Relaxed structures: amorphous SiO2/HfO2 with an oxide layer of 50% Nd and 50% Ta

Each slab has the added oxide between SiO2 below and HfO2 above. Learned potentials melted, quenched and relaxed it. DFT then relaxed only its middle, for up to 12 steps.

A slab (Hf24Nd4O112Si24Ta4), relaxed in r2SCAN:
168
Lattice="10.5 0 0 0 10.5 0 0 0 30" pbc="T T F"
O 6.88 1.986 5.498
O 9.453 3.037 5.487
O 0.9 5.006 5.591
O 8.8 5.603 5.712
O 7.811 8.13 5.733
O 8.746 0.333 5.871
O 3.539 5.602 5.889
O 6.226 5.941 5.991
Si 8.409 1.913 6.074
Si 9.922 4.499 6.107
O 1.839 7.519 6.102
O 4.389 0.881 6.15
O 4.967 3.49 6.196
Si 7.684 6.596 6.334
Si 5.539 1.998 6.42
Si 2.026 5.938 6.355
O 10.185 8.838 6.42
O 2.057 10.131 6.402
Si 4.941 5.082 6.507
Si 8.664 9.329 6.481
Si 1.22 8.806 6.844
Si 3.386 0.126 7.191
O 8.416 2.32 7.645
O 10.035 4.465 7.736
O 7.998 6.759 7.949
O 3.985 9.291 7.877
O 5.978 1.661 7.966
O 1.813 5.718 7.956
O 8.048 9.364 8.001
O 4.933 5.23 8.111
O 3.024 1.074 8.435
O 1.68 3.224 8.533
O 1.264 8.725 8.466
Si 0.859 4.606 8.65
O 5.887 7.891 8.66
Si 7.259 2.281 8.76
Si 7.469 8.053 8.801
Si 4.512 8.521 9.178
Si 2.758 2.36 9.346
O 4.148 3.129 9.525
O 6.646 3.655 9.462
Si 5.145 4.378 9.465
O 3.516 7.359 9.692
Si 0.726 9.128 9.915
O 7.837 1.412 10.006
O 9.97 10.179 9.979
O 0.478 5.032 10.129
O 8.044 7.772 10.334
O 4.808 9.539 10.399
O 0.353 7.685 10.482
Si 9.13 0.794 10.811
O 2.163 2.105 10.804
O 4.722 5.303 10.753
O 1.893 9.768 10.816
Si 0.696 6.268 11.141
Si 3.731 6.563 11.097
O 10.021 2.107 11.179
O 7.628 5.33 11.401
Si 8.359 6.698 11.627
O 2.242 6.174 11.675
Si 1.001 2.303 11.926
Si 4.756 9.213 11.997
O 4.42 7.605 12.131
O 8.522 0.257 12.206
O 9.946 6.213 12.181
Si 2.035 10.082 12.406
Nd 7.411 3.336 12.499
O 6.164 9.567 12.62
O 1.022 3.65 12.728
O 3.621 10.136 12.698
O 1.223 0.932 12.813
O 8.035 7.624 12.943
O 1.395 8.825 13.2
Ta 7.871 9.403 13.464
O 5.732 2.19 13.804
O 7.169 4.83 14.092
O 9.673 9.563 14.345
O 8.756 2.807 14.371
Nd 0.635 5.013 14.518
Si 0.688 9.004 14.665
O 7.14 9.668 15.114
O 1.357 10.312 15.397
O 0.748 7.6 15.459
Ta 5.336 2.171 15.6
Ta 7.718 3.937 15.599
Nd 9.971 1.234 15.73
O 0.76 3.071 15.686
O 9.254 5.181 15.838
O 5.744 3.926 15.967
O 3.44 2.17 16.077
O 7.256 1.852 16.232
O 3.402 8.61 16.161
O 2.154 5.345 16.32
O 5.127 0.353 16.53
Hf 3.004 10.451 16.795
Hf 2.261 7.314 17.024
O 8.884 9.999 17.093
Ta 6.9 10.138 17.061
Hf 2.089 3.413 17.18
O 7.75 4.276 17.616
O 6.279 8.611 17.739
O 1.698 1.395 17.829
Hf 9.419 5.524 17.84
O 1.41 9.231 17.832
O 8.571 7.303 17.938
O 0.222 3.931 18.181
Hf 9.922 8.818 18.397
O 0.535 6.916 18.466
O 5.383 3.092 18.61
O 3.201 7.037 18.806
O 3.631 10.207 18.773
O 6.972 0.428 18.917
O 2.76 4.033 18.99
O 10.166 0.219 19.272
Hf 7.133 3.618 19.48
Hf 1.755 0.433 19.608
Nd 6.923 7.305 19.614
O 8.769 5.048 19.755
Hf 5.101 0.305 20.023
O 8.698 2.398 20.034
O 8.656 8.868 20.038
Hf 4.2 3.447 20.114
Hf 10.371 3.67 20.137
Hf 1.792 7.086 20.084
O 3.453 1.598 20.345
Hf 8.563 0.352 20.373
O 6.014 5.071 20.43
O 1.266 8.972 20.545
O 0.884 2.009 20.639
O 6.094 2.018 20.71
O 0.966 5.361 20.679
O 5.923 9.094 20.66
O 9.95 3.688 22.25
O 9.949 7.191 22.25
O 4.702 0.195 22.257
O 9.951 0.193 22.254
O 4.701 3.693 22.258
O 4.701 7.193 22.257
O 1.982 0.192 22.448
O 1.981 3.694 22.445
O 1.98 7.192 22.45
O 7.231 0.197 22.452
O 7.23 3.695 22.451
O 7.23 7.196 22.457
Hf 0.866 1.942 22.731
Hf 6.116 1.946 22.741
Hf 0.868 5.441 22.732
Hf 6.118 5.445 22.742
Hf 0.868 8.942 22.733
Hf 6.119 8.947 22.74
Hf 3.454 0.192 23.84
Hf 8.705 0.195 23.84
Hf 3.452 3.692 23.84
Hf 8.706 3.692 23.838
Hf 3.454 7.192 23.842
Hf 8.708 7.193 23.841
O 4.752 1.943 24.217
O 10.004 1.943 24.21
O 4.752 5.444 24.216
O 10.004 5.441 24.207
O 4.752 8.942 24.213
O 10.004 8.938 24.209
O 2.309 1.945 24.257
O 7.56 1.946 24.265
O 2.309 5.442 24.262
O 7.562 5.444 24.268
O 2.31 8.943 24.263
O 7.562 8.949 24.267

A slab (Hf24Nd4O112Si24Ta4), relaxed in r2SCAN:
168
Lattice="10.5 0 0 0 10.5 0 0 0 30" pbc="T T F"
O 8.882 0.385 5.196
O 0.942 1.291 5.289
O 3.593 0.827 5.423
O 0.524 9.231 5.418
O 6.196 0.616 5.508
O 0.556 6.672 5.65
Si 10.387 0.167 5.776
O 2.601 3.229 5.931
Si 7.65 1.052 6.042
Si 2.325 1.642 6.032
O 7.774 2.646 5.989
O 9.667 4.363 6.147
O 2.803 8.039 6.155
O 5.389 7.23 6.338
Si 1.197 8.036 6.271
Si 4.857 0.524 6.406
O 7.023 5.058 6.412
O 4.294 5.002 6.743
Si 0.125 5.529 6.717
Si 8.195 3.984 6.768
Si 5.708 5.776 6.999
Si 4.173 8.086 7.015
Si 2.924 4.26 7.146
O 4.696 9.592 7.108
O 10.269 0.291 7.386
O 1.544 5.079 7.377
O 7.701 0.554 7.593
O 2.305 1.253 7.635
O 4.858 1.587 7.664
O 9.619 6.216 7.81
O 0.794 8.129 7.868
O 8.791 8.791 8.29
Si 8.999 10.402 8.296
O 8.339 3.732 8.365
Si 3.509 1.893 8.542
O 3.883 7.493 8.509
Si 9.894 7.629 8.547
O 3.242 3.494 8.551
O 5.988 5.991 8.587
Si 7.14 4.869 9.258
O 9.334 0.442 9.738
O 3.661 1.408 10.08
O 8.105 5.83 10.068
O 10.08 7.425 10.145
Si 3.789 7.769 10.121
O 6.201 4.031 10.274
O 3.303 9.323 10.343
O 7.28 1.787 10.665
O 2.696 6.736 10.73
Si 8.871 1.561 10.78
O 9.782 2.899 10.756
Si 8.794 6.933 11.014
O 5.158 7.634 11.013
Si 3.928 0.102 11.11
O 7.87 8.19 11.359
Si 6.625 3.022 11.514
O 5.462 10.242 11.576
O 1.21 4.9 12.008
O 9.09 0.864 12.214
Nd 2.98 3.102 12.177
Si 2.194 6.21 12.193
O 9.229 6.037 12.306
Ta 6.221 8.557 12.347
O 3.253 0.685 12.448
O 5.328 2.611 12.389
O 7.797 3.65 12.429
Hf 9.812 4.012 12.42
O 3.443 5.56 13.006
O 1.524 7.494 12.966
O 0.666 10.102 13.012
O 0.48 2.393 13.232
Si 10.271 0.933 13.283
O 6.896 6.907 13.442
Si 0.573 8.61 13.639
O 9.533 8.061 13.724
O 4.914 8.653 13.72
O 7.248 9.896 13.693
Nd 4.988 0.679 14.07
O 3.271 2.718 14.288
Ta 8.592 6.379 14.313
O 9.314 4.628 14.414
O 9.398 0.849 14.704
Nd 4.811 6.396 14.709
Si 8.104 10.331 14.99
O 0.921 8.905 15.218
O 10.026 6.786 15.789
O 7.434 6.206 15.871
O 7.064 0.521 15.998
O 8.821 9.216 16.025
Ta 2.862 2.86 16.086
O 3.521 7.535 16.076
O 4.216 1.357 16.217
O 1.394 1.736 16.243
O 4.163 4.483 16.215
Si 10.237 8.4 16.185
O 1.393 4.316 16.443
Nd 9.938 2.704 16.545
Hf 0.665 5.932 17.307
O 5.47 9.417 17.648
O 9.396 4.902 17.75
O 0.294 8.095 17.661
Hf 4.014 8.034 17.847
O 9.059 0.982 17.917
Hf 7.477 6.057 17.937
O 5.467 6.567 17.986
Hf 7.44 10.18 17.998
Hf 4.485 0.734 18.12
Hf 4.682 4.665 18.125
O 3.386 2.806 18.164
O 6.558 4.279 18.173
O 2.595 6.213 18.298
O 8.117 8.047 18.281
O 2.94 9.775 18.322
O 6.287 1.081 18.729
O 0.347 2.869 18.944
O 0.287 6.26 19.348
O 0.212 9.829 19.524
Hf 9.65 8.151 19.64
Hf 9.805 1.152 19.8
Hf 9.771 4.453 19.863
Hf 2.365 2.825 19.998
O 3.872 4.605 20.022
O 8.242 6.029 19.992
O 3.783 7.794 19.999
O 8.236 9.905 20.044
O 3.77 1.039 20.05
Ta 2.217 6.343 20.209
Hf 2.159 9.861 20.166
O 8.546 2.819 20.258
O 1.305 1.202 20.574
O 1.363 4.544 20.602
O 1.356 7.971 20.654
O 5.797 2.774 21.336
O 5.766 9.757 21.328
O 5.783 6.275 21.358
O 9.216 8 21.703
O 9.236 0.953 21.817
O 9.253 4.628 21.826
Hf 4.851 1.028 21.869
O 3.321 2.805 21.879
Hf 4.864 4.51 21.897
O 3.288 6.241 21.903
Hf 4.832 8.019 21.859
O 3.311 9.742 21.898
Hf 7.734 2.772 22.153
Hf 7.734 6.275 22.153
Hf 7.734 9.773 22.156
O 6.844 1.023 22.778
O 0.82 2.763 22.809
O 6.846 4.523 22.771
O 0.819 6.268 22.812
O 6.844 8.023 22.78
O 0.818 9.767 22.821
Hf 10.256 1.021 23.526
Hf 10.258 4.521 23.513
Hf 10.256 8.021 23.521
O 3.897 1.019 23.699
Hf 2.57 2.768 23.746
O 3.899 4.523 23.697
Hf 2.571 6.269 23.748
O 3.901 8.021 23.709
Hf 2.571 9.767 23.751
O 9.042 2.771 23.872
O 9.04 6.265 23.868
O 9.04 9.767 23.878
O 1.531 1.021 24.595
O 1.531 4.516 24.585
O 1.53 8.015 24.593

A slab (Hf24Nd4O112Si24Ta4), relaxed in r2SCAN:
168
Lattice="10.5 0 0 0 10.5 0 0 0 30" pbc="T T F"
O 8.595 2.858 5.457
O 0.786 3.398 5.633
O 10.207 0.818 5.721
O 5.875 2.416 5.778
O 2.65 5.409 5.796
O 3.262 2.797 5.932
O 3.583 8.041 6.005
O 1.741 9.798 5.997
Si 10.053 2.413 6.059
O 4.184 0.282 6.217
Si 2.167 3.931 6.337
Si 7.246 3.088 6.358
O 9.866 8.601 6.415
Si 4.482 1.883 6.463
Si 0.245 10.005 6.532
O 7.181 4.684 6.641
O 5.073 6.066 6.569
Si 3.532 6.531 6.609
O 7.477 7.368 6.607
Si 3.209 9.513 6.593
Si 6.567 6.095 7.144
Si 8.673 8.107 7.439
O 10.048 2.59 7.669
O 7.49 2.323 7.767
O 2.063 4.099 7.971
O 4.572 2.184 8.052
O 2.935 6.519 8.13
O 0.291 10.341 8.122
O 3.147 9.309 8.195
O 8.343 9.506 8.234
Si 8.811 2.454 8.689
O 8.938 7.068 8.709
O 6.499 6.269 8.765
Si 2.335 5.307 9.042
Si 9.527 10.202 9.131
O 8.947 1.128 9.604
Si 4.291 1.877 9.626
O 9.114 3.724 9.682
Si 7.652 6.903 9.705
Si 3.5 9.345 9.74
O 0.838 5.304 9.791
O 4.165 0.304 9.948
O 2.851 2.45 10.098
O 3.319 5.254 10.327
O 7.339 8.364 10.31
O 4.537 8.309 10.435
O 2.103 8.806 10.381
O 9.977 9.317 10.408
O 5.404 2.608 10.56
Si 10.369 4.266 10.609
O 7.742 6.05 11.008
O 1.19 0.569 11.074
Si 0.902 9.491 11.184
Si 1.898 1.981 11.318
O 0.679 3.032 11.283
O 6.509 10.429 11.531
Si 7.043 8.909 11.766
Si 5.727 3.351 11.974
O 7.284 3.769 11.951
O 9.723 4.904 11.964
Si 3.346 5.364 11.958
Si 4.375 8.258 12.07
O 4.687 4.521 12.337
Si 8.134 5.127 12.262
O 3.519 6.934 12.475
O 5.917 8.043 12.6
O 3.755 9.644 12.579
O 0.812 8.96 12.695
O 2.645 1.903 12.758
O 2.029 4.979 12.78
O 8.153 9.159 12.939
Ta 7.067 0.8 13.118
O 5.79 2.257 13.202
O 8.857 1.164 13.338
O 7.79 5.77 13.653
Hf 2.857 0.151 14.092
Hf 9.895 9.951 14.093
Nd 1.346 6.909 14.228
O 0.995 0.62 14.384
Nd 1.316 3.262 14.399
O 6.361 0.141 14.645
O 9.912 7.988 14.694
O 10.286 5.157 14.917
Nd 7.635 7.607 14.905
O 3.014 8.777 14.938
O 3.329 1.61 15.541
O 5.273 4.275 15.468
O 2.528 4.915 15.457
O 8.885 10.205 15.739
Nd 6.172 2.221 15.937
O 4.695 7.054 15.86
O 8.167 3.226 16.008
Ta 4.132 5.356 16.322
Ta 9.326 4.585 16.4
O 0.298 3.101 16.476
O 7.899 5.891 16.789
O 1.575 9.421 16.769
Ta 3.279 8.53 16.876
O 7.152 8.406 17.091
Si 3.472 1.268 17.156
O 4.1 10.282 17.157
O 2.328 6.841 17.257
Hf 8.211 10.007 17.558
O 6.78 0.878 17.722
O 4.593 2.231 17.818
O 2.115 1.398 18.057
O 10.31 4.903 18.134
O 4.971 5.227 18.111
Hf 6.534 6.801 18.162
O 4.793 7.982 18.215
O 9.9 8.762 18.232
O 9.966 1.103 18.275
Hf 0.777 3.001 18.436
Hf 0.923 10.082 18.513
Hf 1.325 6.172 18.929
O 2.297 4.309 18.977
O 2.532 8.996 19.076
Hf 5.787 1.411 19.479
O 7.797 7.06 19.554
O 8.068 10.034 19.709
O 7.486 2.281 19.862
Hf 4.135 4.883 20.01
Hf 9.117 1.297 20.144
O 2.861 6.538 20.118
Hf 4.115 8.318 20.073
Hf 9.18 8.296 20.103
O 0.065 2.788 20.288
O 5.046 3.115 20.403
O 5.335 6.547 20.417
O 0.141 6.872 20.356
O 5.194 10.107 20.361
O 0.103 10.069 20.482
O 9.337 1.333 22.145
O 4.083 4.831 22.149
O 9.332 4.832 22.146
O 9.335 8.324 22.149
O 4.087 1.327 22.151
O 4.085 8.331 22.152
O 1.363 1.326 22.347
O 6.614 1.327 22.338
O 6.61 4.827 22.339
O 1.362 8.321 22.35
O 6.612 8.328 22.34
O 1.36 4.827 22.352
Hf 0.248 3.076 22.633
Hf 5.496 3.076 22.63
Hf 0.246 6.574 22.639
Hf 5.496 6.577 22.629
Hf 0.249 10.074 22.632
Hf 5.496 10.078 22.633
Hf 2.833 1.324 23.736
Hf 8.084 1.327 23.728
Hf 2.834 4.825 23.738
Hf 8.081 4.826 23.73
Hf 2.834 8.323 23.739
Hf 8.081 8.326 23.731
O 4.127 3.076 24.103
O 9.375 3.079 24.101
O 4.13 6.577 24.105
O 9.375 6.576 24.11
O 4.127 10.079 24.108
O 9.375 10.08 24.099
O 1.685 3.075 24.163
O 6.933 3.077 24.156
O 1.687 6.574 24.169
O 6.934 6.577 24.154
O 1.685 10.073 24.162
O 6.935 10.077 24.157

A slab (Hf24Nd4O112Si24Ta4), relaxed in r2SCAN:
168
Lattice="10.5 0 0 0 10.5 0 0 0 30" pbc="T T F"
O 2.804 2.815 5.421
O 8.186 3.61 5.402
O 4.209 0.537 5.632
O 5.684 2.677 5.569
O 0.268 4.088 5.742
O 9.304 6.249 5.659
O 7.726 0.898 5.786
O 0.856 7.983 5.844
Si 4.201 2.12 5.994
Si 7.235 2.443 6.077
Si 9.264 4.665 6.076
O 8.827 8.846 6.085
O 6.186 9.282 6.065
O 3.549 8.567 6.152
Si 1.425 3.113 6.313
Si 9.853 7.605 6.395
Si 4.667 9.713 6.453
Si 7.643 9.903 6.478
O 0.707 1.694 6.707
Si 2.077 8.446 6.827
O 1.689 9.894 7.432
O 4.124 2.274 7.6
O 8.797 4.752 7.63
O 7.365 2.613 7.699
O 1.978 3.761 7.698
Si 0.971 0.713 7.989
O 10.065 7.369 8.021
O 4.688 10.034 8.041
O 2.145 7.383 8.06
O 7.71 10.076 8.089
Si 2.926 2.761 8.567
Si 7.881 3.848 8.617
O 10.11 0.345 8.752
Si 6.143 9.941 8.913
O 1.993 1.491 8.997
Si 0.854 7.152 9.025
O 6.846 4.792 9.303
O 8.967 2.995 9.5
O 6.204 8.45 9.619
O 1.09 5.647 9.676
O 3.211 3.776 9.825
Si 9.421 1.465 9.908
O 5.832 0.645 9.963
O 0.824 8.169 10.292
Si 2.138 4.773 10.614
O 8.132 0.974 10.772
O 5.383 5.959 10.79
Si 6.444 4.706 10.862
Si 5.577 7.588 10.851
O 0.069 1.702 10.98
Si 6.615 1.46 11.14
O 6.264 3.093 11.119
O 4.151 8.238 11.188
O 9.095 7.368 11.379
O 2.871 5.861 11.565
O 1.383 3.804 11.658
Si 0 8.084 11.698
O 7.592 5.263 11.863
O 6.594 7.739 12.156
Si 0.522 2.558 12.274
O 10.377 9.594 12.271
Si 7.941 6.783 12.361
Ta 2.949 7.546 12.495
O 6.172 0.927 12.586
O 0.879 7.168 12.751
O 2.423 9.388 12.929
O 1.324 1.336 13.053
O 9.975 3.297 13.229
Si 1.061 10.244 13.2
O 8.329 6.848 13.89
O 4.059 7.212 13.853
Si 6.24 0.595 14.179
Nd 0.078 5.232 14.17
O 1.994 3.918 14.543
O 7.474 10.067 14.508
Nd 6.115 8.118 14.732
O 4.941 10.223 14.675
O 0.735 9.928 14.753
O 6.494 2.018 14.956
O 2.077 6.289 15.777
O 9.16 5.322 16.026
Nd 2.744 10.193 15.975
Nd 9.281 9.932 16.072
Ta 2.611 3.62 16.204
O 3.146 1.884 16.299
O 7.681 7.981 16.443
Si 6.98 2.055 16.516
O 4.704 7.688 16.717
O 8.428 1.416 16.769
O 0.795 0.454 17.13
O 3.996 4.738 17.06
O 6.743 3.553 17.198
Ta 8.723 6.615 17.178
Ta 3.119 6.73 17.167
O 10.194 7.788 17.201
O 5.893 1.093 17.275
O 1.128 3.863 17.313
O 2.258 8.419 17.695
Hf 5.686 4.486 18.534
O 7.077 6.308 18.476
O 1.814 6.136 18.751
O 9.583 9.72 18.83
Hf 0.271 1.026 18.856
O 9.639 5.947 18.916
O 4.464 6.273 18.95
O 4.381 9.599 18.944
O 9.643 2.805 18.974
Hf 0.651 8.205 19.017
O 6.903 9.61 18.977
Hf 5.589 0.746 19.115
O 4.78 2.751 19.101
Hf 5.766 7.942 19.137
Hf 0.574 4.339 19.174
O 1.715 2.338 19.47
O 1.46 10.074 19.703
O 7.171 4.315 20.113
O 7.118 1.175 20.364
Hf 8.307 6.083 20.44
Hf 8.368 9.646 20.416
Hf 8.412 2.71 20.523
Hf 3.319 2.849 20.516
Hf 3.099 6.155 20.487
Hf 3.141 9.523 20.533
O 1.972 7.836 20.643
O 7.163 7.775 20.618
O 1.955 4.481 20.666
O 9.698 7.955 20.807
O 4.158 0.911 20.885
O 9.638 0.914 20.921
O 4.528 7.927 20.915
O 4.465 4.53 20.961
O 9.673 4.457 20.988
O 3.274 2.684 22.592
O 8.525 2.692 22.595
O 3.28 6.19 22.591
O 8.528 6.188 22.596
O 3.278 9.695 22.595
O 8.529 9.688 22.596
O 0.553 2.689 22.791
O 5.803 2.687 22.789
O 0.555 6.188 22.785
O 5.806 6.19 22.792
O 0.555 9.688 22.793
O 5.807 9.689 22.786
Hf 4.688 0.937 23.079
Hf 9.941 0.938 23.079
Hf 4.692 4.438 23.075
Hf 9.939 4.439 23.079
Hf 4.693 7.94 23.077
Hf 9.941 7.937 23.079
Hf 2.026 2.687 24.178
Hf 7.274 2.687 24.179
Hf 2.027 6.187 24.174
Hf 7.278 6.188 24.182
Hf 2.027 9.688 24.18
Hf 7.276 9.688 24.179
O 3.321 4.437 24.545
O 3.321 7.94 24.547
O 0.878 0.939 24.607
O 3.32 0.94 24.555
O 6.127 0.937 24.605
O 8.568 0.941 24.55
O 0.88 4.441 24.604
O 6.129 4.438 24.604
O 8.571 4.44 24.554
O 0.88 7.935 24.605
O 6.13 7.942 24.607
O 8.571 7.938 24.552

A slab (Hf24Nd4O112Si24Ta4), relaxed in r2SCAN:
168
Lattice="10.5 0 0 0 10.5 0 0 0 29" pbc="T T F"
O 7.322 1.73 5.06
O 6.641 9.567 5.139
O 9.236 10.458 5.168
O 7.495 7.1 5.325
O 0.609 8.67 5.285
O 7.77 4.581 5.377
O 1.306 0.767 5.528
Si 7.697 0.242 5.612
O 10.034 6.24 5.591
O 4.83 7.526 5.727
O 2.22 6.694 5.785
Si 0.179 10.134 5.823
Si 6.352 8.117 5.871
O 3.028 2.708 5.998
Si 7.357 3.101 5.966
Si 8.454 5.959 5.968
O 4.219 4.967 6.088
Si 0.727 7.261 6.085
Si 3.73 6.478 6.352
O 5.844 3.1 6.583
Si 1.938 1.7 6.7
Si 4.263 3.494 6.754
O 8.655 2.882 6.895
O 7.672 0.173 7.246
O 0.671 2.4 7.501
O 6.643 8.289 7.454
O 0.143 10.117 7.453
O 8.443 6.073 7.601
O 0.541 7.594 7.686
O 2.887 0.908 7.787
O 3.634 6.554 7.949
Si 9.725 2.888 8.082
O 3.903 3.24 8.347
Si 7.491 9.409 8.255
Si 0.024 8.908 8.534
O 10.012 4.357 8.717
O 8.909 8.767 8.686
Si 8.904 5.519 9.031
Si 3.34 1.922 9.075
O 9.349 1.911 9.294
Si 3.519 6.163 9.507
O 6.747 9.768 9.614
O 2.052 5.484 9.673
O 7.538 5.137 9.812
O 4.856 5.308 9.862
O 4.548 1.48 10.048
O 2.13 2.411 10.038
O 9.88 6.374 9.991
O 0.628 8.97 10.032
Si 0.756 5.726 10.628
O 3.474 7.331 10.597
Si 6.2 5.168 10.733
O 4.306 9.609 10.746
Si 9.342 1.565 10.86
O 8.863 0.058 10.965
Si 7.411 9.879 11.085
Si 4.773 0.528 11.335
O 0.516 4.266 11.277
Si 1.394 2.916 11.396
O 0.293 1.675 11.605
O 8.31 2.505 11.598
O 6.133 3.808 11.603
Si 0.704 8.456 11.614
O 1.021 6.872 11.731
Si 3.594 8.508 11.668
O 6.343 0.381 11.819
O 6.299 6.315 11.88
O 7.631 8.555 11.921
O 2.123 9.155 12.093
Si 7.258 3.162 12.591
O 4.055 0.808 12.732
O 2.251 2.871 12.734
O 10.164 8.922 12.734
O 4.355 8.262 13.053
O 3.899 5.678 13.228
Nd 1.741 0.669 13.539
Ta 5.444 6.595 13.533
O 8.117 4.056 13.643
O 6.351 2.373 13.672
Ta 8.411 8.504 13.742
O 8.069 10.431 14.173
Nd 4.035 3.559 14.295
O 8.692 6.735 14.259
O 6.507 8.232 14.324
Nd 5.792 0.148 14.463
O 5.909 5.174 14.752
O 3.127 1.526 15.086
O 0.327 0.778 15.34
Ta 7.338 3.626 15.375
O 9.271 8.755 15.606
Hf 9.015 0.285 16.048
O 8.481 2.289 15.963
O 5.809 2.603 15.982
O 2.869 4.599 16.131
O 0.377 6.03 16.079
Hf 9.016 6.839 16.283
O 7.833 4.997 16.629
O 6.818 10.432 16.7
Nd 1.792 1.94 16.864
Ta 1.697 5.455 17.237
O 7.362 7.446 17.347
O 0.631 3.867 17.718
Hf 5.835 1.709 17.861
O 3.836 2.346 17.877
O 9.837 10.402 17.923
O 2.224 7.249 18.001
O 2.024 0.076 18.076
O 5.001 7.287 18.058
O 10.004 7.454 18.082
Hf 6.392 5.701 18.205
O 4.781 10.468 18.209
Hf 6.264 8.99 18.297
O 5.804 3.792 18.366
Hf 1.014 8.913 18.534
O 7.471 1.276 18.94
O 2.474 4.923 19.118
Hf 4.067 3.612 19.517
O 7.846 8.981 19.541
Hf 3.355 0.45 19.629
O 7.685 5.829 19.559
Hf 3.739 7.312 19.639
Hf 8.938 0.323 19.696
Hf 0.745 3.684 19.735
O 2.337 2.308 19.805
Hf 9.013 7.209 19.799
O 2.556 8.994 19.889
O 4.878 5.562 20.025
O 4.944 1.848 20.117
O 10.161 1.987 20.09
O 10.374 5.513 20.142
O 5.102 8.78 20.089
O 10.327 9.015 20.158
O 1.416 0.232 21.767
O 6.665 0.232 21.757
O 1.414 3.73 21.764
O 6.663 3.735 21.757
O 1.416 7.236 21.763
O 6.664 7.231 21.755
O 4.137 0.236 21.95
O 4.133 3.733 21.949
O 9.39 0.233 21.957
O 9.388 3.734 21.957
O 4.138 7.234 21.957
O 9.386 7.236 21.952
Hf 0.005 1.984 22.249
Hf 5.253 1.985 22.236
Hf 0.001 5.486 22.242
Hf 5.251 5.482 22.239
Hf 0.005 8.983 22.248
Hf 5.254 8.985 22.237
Hf 2.672 0.232 23.348
Hf 7.917 0.232 23.343
Hf 2.667 3.731 23.347
Hf 7.914 3.733 23.343
Hf 2.667 7.233 23.348
Hf 7.914 7.233 23.342
O 1.373 1.984 23.725
O 6.621 1.986 23.71
O 1.369 5.487 23.715
O 6.617 5.484 23.714
O 1.375 8.982 23.723
O 6.622 8.984 23.711
O 3.817 1.983 23.766
O 9.062 1.983 23.77
O 3.812 5.479 23.767
O 9.059 5.486 23.766
O 3.818 8.986 23.766
O 9.063 8.981 23.77
